Relaxed point defects in MgAl6Si4C9 (P21/c)

Each is one defect in a periodic cell, named by the atoms that it adds and removes. Nearby atoms may have rearranged, and its site needn't be the most stable one. Unless it was free, the lattice is the bulk crystal's, which may come from another functional.

One Mg vacancy (Al48C72Mg7Si32, charge -2), relaxed in r2SCAN:
159
Lattice="0.423 6.4865 -5.552 0.423 -6.4865 -5.552 -24.3228 0 0.0163" pbc="T T T"
Al -19.594 -0.752 -10.395
C -16.744 -0.941 -10.048
Si -14.844 -0.898 -9.947
C -11.366 -0.808 -9.716
Al -7.986 -0.743 -9.394
C -5.873 -0.74 -9.205
Si -3.927 -0.867 -9.119
C -0.804 -0.944 -8.902
C -1.096 2.572 -8.811
Al -10.418 -2.468 -8.694
Al -10.56 0.843 -8.714
Si -21.576 2.295 -8.7
C -8.468 -2.521 -8.61
Al -21.568 -0.675 -8.639
C -19.614 2.288 -8.595
C -8.664 0.889 -8.507
Al -6.127 -2.502 -8.384
C -19.382 -0.744 -8.428
Si -17.477 -0.882 -8.346
Si -5.571 0.886 -8.306
Al -16.896 2.5 -8.259
C -3.66 0.754 -8.236
C -3.479 -2.315 -8.055
C -14.389 -0.888 -8.141
Al -1.452 0.739 -8.11
Si -1.545 -2.364 -7.963
C -14.586 2.52 -8.036
Al -12.635 2.467 -7.952
Al -12.492 -0.843 -7.932
C -21.993 -2.497 -7.808
C -22.254 0.889 -7.652
Al -19.805 -2.479 -7.62
Al -19.798 3.962 -7.616
Si -19.122 0.869 -7.528
C -17.178 0.742 -7.44
C -16.954 -2.3 -7.27
C -16.955 4.18 -7.27
Si -15.053 -2.34 -7.169
Al -15.065 0.74 -7.245
Si -15.053 4.141 -7.17
Mg -23.754 -0.778 -6.966
Mg 0.512 2.444 -6.997
Mg 0.482 -4.069 -6.886
C -11.579 -2.435 -6.94
C -11.686 0.808 -6.929
C -11.577 4.051 -6.94
Si -8.21 0.902 -6.703
Al -8.2 -2.506 -6.624
C -6.307 0.939 -6.604
Al -8.202 3.987 -6.62
C -6.088 -2.505 -6.424
C -6.086 3.986 -6.429
Si -4.148 -2.382 -6.337
Al -3.438 0.736 -6.289
Si -4.149 4.13 -6.344
C -0.986 -2.384 -6.151
C -1.335 -5.779 -6.117
C -1.26 0.717 -6.075
C -0.976 4.144 -6.15
Si -21.766 -5.569 -5.863
Al -10.772 -4.086 -5.938
Al -10.629 -0.776 -5.919
Si -21.718 0.913 -5.881
Al -10.771 2.4 -5.938
Al -10.629 5.712 -5.917
C -19.808 -5.542 -5.811
Al -21.694 -2.489 -5.815
C -8.677 -0.722 -5.837
C -19.782 0.938 -5.795
Al -21.695 3.961 -5.822
C -8.678 5.766 -5.833
C -8.876 -4.132 -5.729
C -8.874 2.355 -5.73
C -19.581 3.977 -5.65
C -19.587 -2.483 -5.649
Si -17.684 -2.359 -5.569
Al -6.381 -0.742 -5.62
Si -17.681 4.123 -5.567
Al -6.362 5.749 -5.611
Al -17.133 -5.746 -5.479
Si -5.786 -4.132 -5.522
Al -17.129 0.741 -5.481
Si -5.787 2.357 -5.538
C -3.872 2.493 -5.469
C -3.881 -3.998 -5.442
C -14.603 -2.353 -5.362
C -14.601 4.131 -5.364
C -14.795 -5.766 -5.258
C -3.656 -0.942 -5.287
C -14.796 0.72 -5.258
Al -1.761 2.521 -5.281
C -3.663 5.546 -5.273
Al -12.845 -5.712 -5.175
Al -1.709 -4.038 -5.232
Al -12.706 -2.4 -5.154
Si -1.726 -0.924 -5.197
Al -12.845 0.774 -5.175
Al -12.704 4.087 -5.155
Si -1.708 5.614 -5.155
C -22.135 5.733 -5.06
C -22.448 -4.082 -4.957
C -22.195 -0.709 -5.009
C -22.491 2.361 -4.923
Al -19.984 -0.74 -4.814
Si -19.341 -4.112 -4.75
C -17.393 -3.982 -4.664
Si -19.314 2.371 -4.737
C -17.381 2.504 -4.655
Al -15.276 -3.987 -4.474
C -17.174 -0.939 -4.49
Al -15.271 2.5 -4.471
Si -15.269 -0.897 -4.392
C -11.898 -4.051 -4.153
C -11.787 -0.809 -4.164
Mg 0.282 0.788 -4.172
C -11.899 2.435 -4.153
Mg -23.977 -2.518 -4.122
Mg -23.966 4.087 -4.139
Si -8.421 -4.143 -3.924
Si -8.419 2.35 -3.925
C -6.521 -4.183 -3.823
Al -8.418 -0.742 -3.847
C -6.514 2.308 -3.83
C -6.306 -0.742 -3.661
Si -4.373 -0.865 -3.582
Al -3.665 -3.971 -3.474
Al -3.715 2.502 -3.503
C -1.191 -0.877 -3.386
C -1.496 2.502 -3.295
Al -10.981 0.844 -3.163
Al -10.841 -2.469 -3.141
C -8.89 -2.522 -3.057
Si -21.963 2.347 -3.112
Al -21.934 -0.738 -3.021
C -9.083 0.891 -2.956
C -20.031 2.304 -3.032
C -19.812 -0.754 -2.852
Al -6.577 -2.502 -2.837
Si -17.898 -0.885 -2.783
Si -6.012 0.884 -2.757
C -4.113 0.756 -2.693
Al -17.303 2.504 -2.698
C -14.813 -0.889 -2.587
C -3.888 -2.275 -2.501
Al -2.011 0.724 -2.524
C -15.009 2.522 -2.48
Si -1.957 -2.309 -2.404
Al -12.915 -0.843 -2.379
Al -13.057 2.467 -2.398
C -22.421 -2.539 -2.251
C -22.713 0.891 -2.148
Si -19.543 0.877 -1.964
C -17.604 0.742 -1.887
Al -15.484 0.739 -1.69
C -12.109 0.808 -1.377
Mg -24.21 -0.718 -1.26
Si -8.633 0.9 -1.148
C -6.733 0.94 -1.051
Al -3.886 0.74 -0.722

One Al vacancy (Al47C72Mg8Si32, charge -3), loosely relaxed in r2SCAN:
159
Lattice="0.423 6.4865 -5.552 0.423 -6.4865 -5.552 -24.3228 0 0.0163" pbc="T T T"
Al -19.511 -0.731 -10.377
C -16.738 -0.91 -10.026
Si -14.804 -0.898 -9.929
C -11.368 -0.788 -9.71
Mg 0.711 0.793 -9.723
Al -8.065 -0.716 -9.385
C -5.885 -0.748 -9.21
Si -3.972 -0.882 -9.135
C -0.775 -0.88 -8.937
C -1.08 2.519 -8.849
Al -10.459 -2.459 -8.735
C -8.475 -2.52 -8.622
Al -21.469 -0.735 -8.591
Al -10.673 0.95 -8.641
C -19.648 2.311 -8.578
Si -21.538 2.385 -8.647
C -8.711 0.904 -8.499
Al -6.271 -2.498 -8.408
C -19.393 -0.743 -8.415
Si -17.449 -0.856 -8.314
Si -5.612 0.876 -8.312
Al -16.74 2.473 -8.258
C -3.683 0.744 -8.234
C -3.445 -2.292 -8.06
C -14.364 -0.893 -8.129
Al -1.59 0.735 -8.055
Si -1.534 -2.338 -7.977
C -14.754 2.53 -8.029
Al -12.445 -0.82 -7.904
C -22.026 -2.521 -7.801
C -22.296 0.883 -7.71
Al -19.695 -2.505 -7.596
Al -19.332 3.964 -7.575
Si -19.108 0.887 -7.507
C -17.222 0.749 -7.421
C -16.964 -2.304 -7.262
Al -14.91 0.789 -7.259
C -17.072 4.187 -7.27
Si -15.03 -2.328 -7.151
Si -15.036 4.101 -7.185
C -11.557 -2.458 -6.966
Mg 0.498 2.476 -6.958
Mg 0.493 -4.033 -6.948
Mg -23.751 -0.796 -6.925
C -11.583 0.672 -6.84
C -11.43 4.175 -6.847
Si -8.249 0.908 -6.705
Al -8.246 -2.512 -6.635
C -6.313 0.931 -6.601
Al -8.316 3.981 -6.62
C -6.091 -2.498 -6.447
Si -4.183 -2.362 -6.364
C -6.1 3.989 -6.433
Si -4.187 4.125 -6.358
Al -3.558 0.733 -6.267
C -0.992 -2.363 -6.16
C -0.996 4.124 -6.157
C -1.269 -5.767 -6.07
C -1.277 0.72 -6.069
Al -10.862 2.391 -6.053
Al -10.746 -4.095 -5.973
Si -21.751 -5.584 -5.896
Al -10.623 -0.814 -5.901
Si -21.748 0.905 -5.891
Al -21.654 3.976 -5.871
Al -10.621 5.748 -5.9
C -19.854 -5.533 -5.812
Al -21.685 -2.503 -5.814
C -8.647 -0.738 -5.826
C -19.848 0.957 -5.807
C -8.64 5.79 -5.819
C -8.839 -4.137 -5.747
C -8.921 2.341 -5.734
C -19.606 -2.489 -5.632
Al -6.5 -0.754 -5.617
C -19.591 3.987 -5.621
Al -6.505 5.732 -5.616
Al -16.959 -5.702 -5.45
Si -5.825 -4.117 -5.538
C -3.895 -3.987 -5.46
Si -17.66 -2.378 -5.542
Al -16.96 0.753 -5.492
Si -5.829 2.366 -5.541
C -3.896 2.498 -5.459
Si -17.645 4.137 -5.512
C -14.574 -2.351 -5.358
C -14.606 4.147 -5.374
Al -1.806 -3.986 -5.285
C -3.662 -0.955 -5.283
C -14.787 0.717 -5.255
Al -1.796 2.506 -5.279
C -3.658 5.535 -5.28
C -14.778 -5.756 -5.247
Si -1.754 -0.904 -5.198
Al -12.798 0.75 -5.215
Al -12.673 4.102 -5.228
Si -1.75 5.585 -5.201
Al -12.786 -5.661 -5.134
Al -12.657 -2.448 -5.133
C -22.236 -0.723 -5.017
C -22.227 5.756 -5.03
C -22.509 -4.12 -4.933
C -22.499 2.372 -4.938
Al -19.924 -0.726 -4.822
Si -19.321 -4.126 -4.73
C -17.438 -3.992 -4.659
Si -19.301 2.357 -4.729
C -17.378 2.497 -4.65
C -17.163 -0.925 -4.493
Al -15.191 2.511 -4.473
Al -15.09 -3.977 -4.38
Si -15.231 -0.911 -4.38
C -11.79 -4.056 -4.273
C -11.789 -0.84 -4.15
Mg 0.298 0.773 -4.164
C -11.923 2.432 -4.162
Mg -23.939 4.053 -4.171
Mg -23.973 -2.444 -4.143
Si -8.459 -4.152 -3.929
Si -8.464 2.334 -3.946
C -6.524 -4.181 -3.824
Al -8.493 -0.751 -3.838
C -6.533 2.303 -3.831
C -6.311 -0.757 -3.657
Si -4.397 -0.89 -3.584
Al -3.759 -3.978 -3.492
Al -3.752 2.509 -3.494
C -1.212 -0.879 -3.386
C -1.492 2.52 -3.292
Al -11.023 0.823 -3.172
Al -10.952 -2.576 -3.1
C -8.915 -2.533 -3.056
Si -21.95 2.341 -3.121
Al -21.878 -0.784 -3.013
C -9.103 0.891 -2.954
C -20.041 2.296 -3.031
C -19.805 -0.733 -2.858
Al -6.719 -2.502 -2.834
Si -17.85 -0.832 -2.784
Si -6.031 0.872 -2.772
C -4.105 0.743 -2.692
Al -17.191 2.501 -2.691
C -14.812 -0.903 -2.574
C -3.871 -2.293 -2.503
Al -2.015 0.732 -2.499
C -15.008 2.527 -2.477
Si -1.965 -2.338 -2.422
Al -13.026 2.47 -2.395
C -22.577 -2.518 -2.257
Al -12.884 -0.919 -2.348
C -22.713 0.874 -2.165
C -17.593 0.765 -1.864
Si -19.518 0.89 -1.945
Al -15.404 0.734 -1.681
Mg -24.163 -0.829 -1.393
C -12.116 0.816 -1.399
Si -8.629 0.911 -1.161
C -6.703 0.926 -1.053
Al -4.016 0.73 -0.722

One Al vacancy (Al47C72Mg8Si32, charge -2, atomic moments summing to 0.5 μB), loosely relaxed in r2SCAN:
159
Lattice="0.423 6.4865 -5.552 0.423 -6.4865 -5.552 -24.3228 0 0.0163" pbc="T T T"
Al -19.527 -0.734 -10.377
C -16.73 -0.92 -10.033
Si -14.803 -0.901 -9.931
C -11.369 -0.787 -9.707
Mg 0.694 0.806 -9.718
Al -8.062 -0.714 -9.383
C -5.883 -0.747 -9.209
Si -3.969 -0.882 -9.134
C -0.77 -0.878 -8.936
C -1.062 2.52 -8.846
Al -10.451 -2.459 -8.729
C -8.471 -2.519 -8.62
Al -21.477 -0.735 -8.591
Al -10.667 0.951 -8.64
C -19.629 2.308 -8.58
Si -21.535 2.381 -8.647
C -8.709 0.906 -8.497
Al -6.272 -2.495 -8.406
C -19.38 -0.744 -8.412
Si -17.445 -0.87 -8.326
Si -5.611 0.875 -8.313
Al -16.861 2.477 -8.273
C -3.68 0.744 -8.233
C -3.439 -2.292 -8.059
C -14.36 -0.897 -8.134
Al -1.594 0.737 -8.052
Si -1.531 -2.34 -7.977
C -14.795 2.536 -8.034
Al -12.439 -0.822 -7.905
C -22.004 -2.522 -7.801
C -22.283 0.883 -7.709
Al -19.714 -2.508 -7.599
Al -19.405 3.971 -7.575
Si -19.114 0.88 -7.51
C -17.197 0.743 -7.427
C -16.954 -2.305 -7.267
C -17.062 4.174 -7.28
Si -15.025 -2.332 -7.153
Al -14.941 0.755 -7.248
Si -15.048 4.14 -7.168
C -11.559 -2.457 -6.962
Mg 0.488 2.468 -6.953
Mg 0.477 -4.048 -6.942
Mg -23.768 -0.786 -6.925
C -11.596 0.681 -6.845
C -11.441 4.17 -6.849
Si -8.245 0.909 -6.704
Al -8.244 -2.511 -6.632
C -6.308 0.932 -6.6
Al -8.31 3.982 -6.619
C -6.09 -2.495 -6.446
Si -4.18 -2.36 -6.363
C -6.097 3.992 -6.433
Si -4.183 4.127 -6.357
Al -3.578 0.732 -6.268
C -0.986 -2.364 -6.157
C -0.99 4.123 -6.155
C -1.25 -5.763 -6.068
C -1.257 0.723 -6.068
Al -10.855 2.392 -6.05
Al -10.747 -4.093 -5.968
Si -21.743 -5.582 -5.895
Al -10.623 -0.808 -5.901
Si -21.741 0.908 -5.892
Al -21.664 3.973 -5.865
Al -10.619 5.748 -5.898
C -19.833 -5.537 -5.811
Al -21.694 -2.508 -5.817
C -8.649 -0.736 -5.825
C -19.828 0.952 -5.807
C -8.641 5.789 -5.818
C -8.841 -4.136 -5.744
C -8.917 2.342 -5.732
C -19.594 -2.492 -5.633
Si -17.66 -2.366 -5.556
Al -6.499 -0.753 -5.615
C -19.584 3.986 -5.621
Al -6.504 5.732 -5.614
Al -16.974 -5.723 -5.466
Si -5.825 -4.113 -5.538
C -3.892 -3.985 -5.458
Al -16.969 0.752 -5.482
Si -5.827 2.37 -5.542
C -3.892 2.498 -5.458
Si -17.647 4.128 -5.51
C -14.574 -2.348 -5.359
C -14.599 4.141 -5.374
Al -1.811 -3.986 -5.282
C -3.657 -0.953 -5.282
C -14.784 0.721 -5.258
Al -1.801 2.504 -5.276
C -3.654 5.537 -5.279
C -14.782 -5.76 -5.246
Si -1.75 -0.9 -5.2
Al -12.79 0.75 -5.207
Al -12.662 4.105 -5.218
Si -1.747 5.589 -5.203
Al -12.785 -5.661 -5.132
Al -12.656 -2.444 -5.132
C -22.208 -0.723 -5.019
C -22.202 5.756 -5.029
C -22.496 -4.123 -4.929
C -22.488 2.368 -4.936
Al -19.95 -0.732 -4.825
Si -19.326 -4.124 -4.739
C -17.413 -3.99 -4.672
Si -19.298 2.356 -4.729
C -17.372 2.495 -4.651
C -17.153 -0.931 -4.497
Al -15.186 2.507 -4.466
Al -15.16 -3.974 -4.435
Si -15.227 -0.907 -4.386
C -11.807 -4.054 -4.263
Mg 0.28 0.787 -4.16
C -11.924 2.434 -4.161
Mg -23.957 4.038 -4.164
Mg -23.988 -2.456 -4.137
C -11.791 -0.835 -4.149
Si -8.455 -4.151 -3.927
Si -8.459 2.336 -3.944
C -6.52 -4.178 -3.822
Al -8.489 -0.749 -3.837
C -6.527 2.306 -3.83
C -6.309 -0.756 -3.656
Si -4.394 -0.889 -3.583
Al -3.773 -3.976 -3.491
Al -3.771 2.51 -3.494
C -1.205 -0.877 -3.386
C -1.472 2.518 -3.289
Al -11.015 0.827 -3.17
Al -10.946 -2.574 -3.098
C -8.915 -2.531 -3.055
Si -21.944 2.337 -3.12
Al -21.887 -0.779 -3.015
C -9.098 0.893 -2.952
C -20.032 2.294 -3.032
C -19.797 -0.736 -2.859
Al -6.716 -2.5 -2.833
Si -17.852 -0.833 -2.799
Si -6.032 0.872 -2.772
C -4.102 0.743 -2.69
Al -17.188 2.498 -2.693
C -14.804 -0.903 -2.58
C -3.866 -2.292 -2.502
Al -2.02 0.733 -2.496
C -15.002 2.525 -2.476
Si -1.963 -2.338 -2.421
Al -13.018 2.472 -2.393
C -22.551 -2.518 -2.256
Al -12.871 -0.911 -2.347
C -22.702 0.874 -2.161
Si -19.512 0.888 -1.951
C -17.586 0.757 -1.874
Al -15.4 0.735 -1.68
Mg -24.178 -0.818 -1.391
C -12.118 0.818 -1.397
Si -8.627 0.911 -1.158
C -6.7 0.927 -1.05
Al -4.039 0.73 -0.722

One Si vacancy (Al48C72Mg8Si31, charge -4), relaxed in r2SCAN:
159
Lattice="0.423 6.4865 -5.552 0.423 -6.4865 -5.552 -24.3228 0 0.0163" pbc="T T T"
Al -19.466 -0.754 -10.386
C -16.762 -0.929 -10.029
Si -14.863 -0.88 -9.955
C -11.36 -0.819 -9.717
Mg -23.498 0.789 -9.706
Al -8.032 -0.74 -9.401
C -5.9 -0.741 -9.21
Si -3.964 -0.873 -9.127
C -0.779 -0.885 -8.933
C -1.124 2.526 -8.848
Al -10.449 -2.472 -8.704
Al -10.598 0.844 -8.715
C -8.481 -2.524 -8.612
Al -21.416 -0.725 -8.586
Si -21.492 2.44 -8.618
C -8.688 0.891 -8.508
C -19.585 2.377 -8.529
Al -6.208 -2.501 -8.395
C -19.378 -0.734 -8.408
Si -17.462 -0.871 -8.33
Si -5.601 0.884 -8.308
C -3.696 0.75 -8.235
Al -16.812 2.487 -8.243
C -3.471 -2.295 -8.062
C -14.401 -0.906 -8.144
Al -1.544 0.739 -8.058
Si -1.526 -2.338 -7.974
C -14.607 2.516 -8.049
Al -12.684 2.481 -7.963
Al -12.518 -0.854 -7.936
C -21.999 -2.502 -7.787
C -22.242 0.887 -7.703
Al -19.679 -2.509 -7.567
C -17.168 0.742 -7.466
Si -19.102 0.902 -7.491
C -16.975 -2.321 -7.328
Al -15.067 0.727 -7.256
Si -15.083 -2.381 -7.194
C -17.018 4.025 -7.167
Si -15.18 4.158 -7.173
Mg -23.695 -3.961 -6.922
C -11.571 -2.432 -6.935
Mg -23.692 -0.812 -6.921
C -11.696 0.803 -6.929
Mg -23.733 2.487 -6.94
C -11.588 4.051 -6.941
Si -8.237 0.9 -6.704
Al -8.238 -2.501 -6.623
C -6.33 0.941 -6.604
Al -8.239 3.981 -6.629
C -6.108 -2.501 -6.436
Si -4.17 -2.37 -6.354
C -6.109 3.986 -6.432
Al -3.479 0.748 -6.269
Si -4.171 4.119 -6.345
C -1.02 -2.363 -6.166
C -1.01 4.135 -6.155
C -1.318 -5.768 -6.056
C -1.332 0.728 -6.074
Si -21.689 -5.577 -5.902
Al -10.801 -4.083 -5.933
Al -10.666 -0.779 -5.92
Al -10.808 2.398 -5.94
Al -21.575 3.967 -5.938
Al -10.663 5.703 -5.931
C -19.78 -5.543 -5.797
C -8.697 -0.72 -5.837
Si -21.703 0.814 -5.84
C -19.793 0.873 -5.754
C -8.694 5.764 -5.838
C -8.894 -4.133 -5.731
Al -21.607 -2.398 -5.748
C -8.898 2.353 -5.734
C -19.576 -2.473 -5.607
Si -17.625 -2.39 -5.604
Al -6.4 -0.741 -5.617
C -19.565 3.973 -5.648
Al -6.423 5.744 -5.617
Al -17.212 -5.728 -5.479
Si -5.813 -4.126 -5.532
C -3.908 -3.992 -5.458
Al -17.04 0.764 -5.512
Si -5.812 2.361 -5.531
C -3.906 2.496 -5.454
Si -17.629 4.073 -5.489
C -14.649 -2.351 -5.374
C -14.641 4.132 -5.364
C -14.787 -5.776 -5.266
Al -1.757 -3.979 -5.279
C -3.692 -0.942 -5.288
C -14.822 0.728 -5.258
Al -1.751 2.517 -5.274
C -3.682 5.542 -5.278
Al -12.878 -5.718 -5.2
Al -12.762 -2.397 -5.157
Si -1.749 -0.903 -5.196
Al -12.896 0.771 -5.173
Al -12.754 4.083 -5.159
Si -1.736 5.579 -5.188
C -22.47 -0.724 -5.042
C -22.213 5.753 -5.034
C -22.45 -4.099 -4.925
C -22.446 2.366 -4.94
Si -19.315 -4.098 -4.713
C -17.223 -0.919 -4.669
Si -19.324 2.353 -4.734
C -17.384 -3.972 -4.628
Al -19.224 -0.718 -4.574
C -17.395 2.462 -4.603
Al -15.299 -4.006 -4.502
Si -15.404 -0.908 -4.388
Al -15.312 2.503 -4.429
C -11.901 -4.044 -4.154
Mg -23.909 -2.39 -4.167
C -11.802 -0.812 -4.165
Mg -23.956 0.758 -4.16
C -11.894 2.434 -4.155
Mg -23.815 4.087 -4.192
Si -8.448 -4.143 -3.927
Al -8.446 -0.742 -3.85
Si -8.448 2.339 -3.93
C -6.542 -4.181 -3.827
C -6.541 2.304 -3.828
C -6.317 -0.74 -3.657
Si -4.376 -0.869 -3.572
Al -3.693 -3.983 -3.492
Al -3.691 2.502 -3.489
C -1.248 -0.876 -3.386
C -1.528 2.525 -3.293
Al -10.882 -2.464 -3.151
Al -11.014 0.832 -3.164
C -8.911 -2.521 -3.063
Al -21.877 -0.793 -3.081
Si -21.899 2.336 -3.106
C -9.107 0.888 -2.958
C -19.993 2.291 -3.004
Al -6.609 -2.5 -2.839
C -20.004 -0.726 -2.838
Si -6.023 0.885 -2.754
C -4.117 0.753 -2.675
Al -17.462 2.471 -2.671
C -14.864 -0.912 -2.601
C -3.903 -2.298 -2.505
Al -1.954 0.742 -2.488
C -14.983 2.499 -2.468
Si -1.957 -2.329 -2.417
Al -12.988 -0.846 -2.381
Al -13.078 2.449 -2.396
C -22.686 -2.517 -2.268
C -22.738 0.901 -2.155
Al -19.405 -2.361 -2.077
Si -19.412 0.746 -1.994
C -17.598 0.841 -1.788
Al -15.65 0.7 -1.728
Mg -24.072 -0.857 -1.403
C -12.098 0.795 -1.377
Si -8.66 0.902 -1.153
C -6.754 0.939 -1.051
Al -3.905 0.74 -0.71

One Si vacancy (Al48C72Mg8Si31, charge -3, atomic moments summing to 0.5 μB), loosely relaxed in r2SCAN:
159
Lattice="0.423 6.4865 -5.552 0.423 -6.4865 -5.552 -24.3228 0 0.0163" pbc="T T T"
Al -19.516 -0.761 -10.386
C -16.745 -0.973 -10.019
Si -14.845 -0.899 -9.947
C -11.365 -0.818 -9.715
Mg -23.528 0.801 -9.699
Al -8.028 -0.739 -9.399
C -5.899 -0.743 -9.211
Si -3.964 -0.874 -9.127
C -0.772 -0.882 -8.934
C -1.114 2.525 -8.847
Al -10.443 -2.473 -8.702
Al -10.591 0.847 -8.716
C -8.481 -2.525 -8.611
Al -21.436 -0.713 -8.583
Si -21.491 2.442 -8.616
C -8.686 0.892 -8.507
C -19.575 2.379 -8.534
Al -6.212 -2.501 -8.395
C -19.378 -0.735 -8.411
Si -17.47 -0.887 -8.331
Si -5.6 0.883 -8.308
Al -16.807 2.477 -8.257
C -3.693 0.749 -8.233
C -3.466 -2.294 -8.061
C -14.391 -0.909 -8.141
Al -1.554 0.737 -8.058
C -14.604 2.523 -8.056
Si -1.526 -2.335 -7.974
Al -12.673 2.48 -7.961
Al -12.505 -0.853 -7.933
C -21.984 -2.498 -7.78
C -22.241 0.896 -7.698
Al -19.741 -2.493 -7.568
C -17.161 0.731 -7.483
Si -19.099 0.9 -7.498
C -16.964 -2.336 -7.318
Al -15.049 0.729 -7.265
Si -15.069 -2.38 -7.19
C -17.019 4.023 -7.18
Si -15.177 4.155 -7.173
Mg -23.723 -3.97 -6.918
C -11.576 -2.433 -6.934
Mg -23.718 -0.795 -6.906
C -11.701 0.806 -6.931
Mg -23.751 2.49 -6.945
C -11.597 4.053 -6.942
Si -8.234 0.901 -6.703
Al -8.236 -2.501 -6.62
C -6.328 0.941 -6.603
Al -8.235 3.981 -6.627
C -6.108 -2.5 -6.436
Si -4.172 -2.37 -6.354
C -6.108 3.987 -6.432
Al -3.486 0.745 -6.268
Si -4.172 4.119 -6.345
C -1.013 -2.362 -6.165
C -1.003 4.133 -6.155
C -1.305 -5.766 -6.057
C -1.322 0.725 -6.073
Si -21.704 -5.57 -5.895
Al -10.797 -4.083 -5.932
Al -10.662 -0.777 -5.918
Al -10.803 2.396 -5.941
Al -21.583 3.961 -5.937
Al -10.66 5.706 -5.929
C -19.781 -5.542 -5.787
C -8.698 -0.719 -5.834
Si -21.706 0.818 -5.839
C -19.791 0.874 -5.763
C -8.695 5.765 -5.837
C -8.894 -4.134 -5.731
Al -21.625 -2.396 -5.739
C -8.898 2.353 -5.733
C -19.56 3.976 -5.65
C -19.575 -2.47 -5.608
Si -17.635 -2.4 -5.61
Al -6.403 -0.741 -5.617
Al -6.425 5.744 -5.618
Si -5.812 -4.126 -5.532
C -3.905 -3.992 -5.457
Al -17.024 0.757 -5.533
Si -5.81 2.361 -5.53
C -3.903 2.496 -5.452
Si -17.631 4.06 -5.499
Al -17.207 -5.792 -5.434
C -14.642 -2.35 -5.37
C -14.631 4.126 -5.369
C -14.787 -5.783 -5.258
Al -1.764 -3.977 -5.278
C -3.689 -0.944 -5.286
C -14.819 0.724 -5.265
Al -1.757 2.515 -5.274
C -3.676 5.541 -5.278
Al -12.863 -5.721 -5.19
Al -12.75 -2.396 -5.156
Si -1.753 -0.904 -5.194
Al -12.885 0.77 -5.174
Al -12.741 4.083 -5.16
Si -1.736 5.579 -5.19
C -22.463 -0.718 -5.033
C -22.198 5.753 -5.033
C -22.448 -4.096 -4.92
C -22.442 2.367 -4.937
Si -19.321 -4.094 -4.717
C -17.377 -4.001 -4.666
C -17.223 -0.919 -4.674
Si -19.331 2.35 -4.749
Al -19.232 -0.709 -4.59
C -17.393 2.444 -4.626
Al -15.28 -4.007 -4.502
Si -15.394 -0.904 -4.393
Al -15.296 2.498 -4.439
C -11.907 -4.045 -4.155
Mg -23.923 -2.387 -4.158
C -11.811 -0.811 -4.163
Mg -23.974 0.761 -4.16
C -11.9 2.433 -4.156
Mg -23.841 4.08 -4.19
Si -8.445 -4.142 -3.926
Si -8.445 2.339 -3.93
C -6.54 -4.182 -3.827
Al -8.442 -0.741 -3.847
C -6.54 2.303 -3.827
C -6.317 -0.741 -3.657
Si -4.378 -0.87 -3.571
Al -3.699 -3.984 -3.49
Al -3.697 2.504 -3.488
C -1.242 -0.875 -3.384
C -1.514 2.526 -3.291
Al -11.012 0.831 -3.164
Al -10.88 -2.463 -3.146
C -8.914 -2.522 -3.061
Al -21.876 -0.783 -3.074
Si -21.91 2.342 -3.11
C -9.108 0.888 -2.957
C -19.985 2.31 -3.007
Al -6.611 -2.501 -2.84
C -19.978 -0.711 -2.835
Si -6.021 0.884 -2.753
C -4.113 0.752 -2.675
Al -17.469 2.491 -2.719
C -14.884 -0.897 -2.596
C -3.899 -2.298 -2.503
Al -1.963 0.742 -2.489
C -14.979 2.504 -2.472
Si -1.96 -2.33 -2.417
Al -12.986 -0.844 -2.381
Al -13.063 2.455 -2.397
C -22.674 -2.512 -2.268
C -22.723 0.907 -2.15
Al -19.41 -2.365 -2.074
Si -19.487 0.785 -1.983
C -17.618 0.843 -1.782
Al -15.583 0.734 -1.7
Mg -24.089 -0.855 -1.408
C -12.109 0.797 -1.378
Si -8.657 0.902 -1.153
C -6.752 0.94 -1.05
Al -3.911 0.739 -0.709
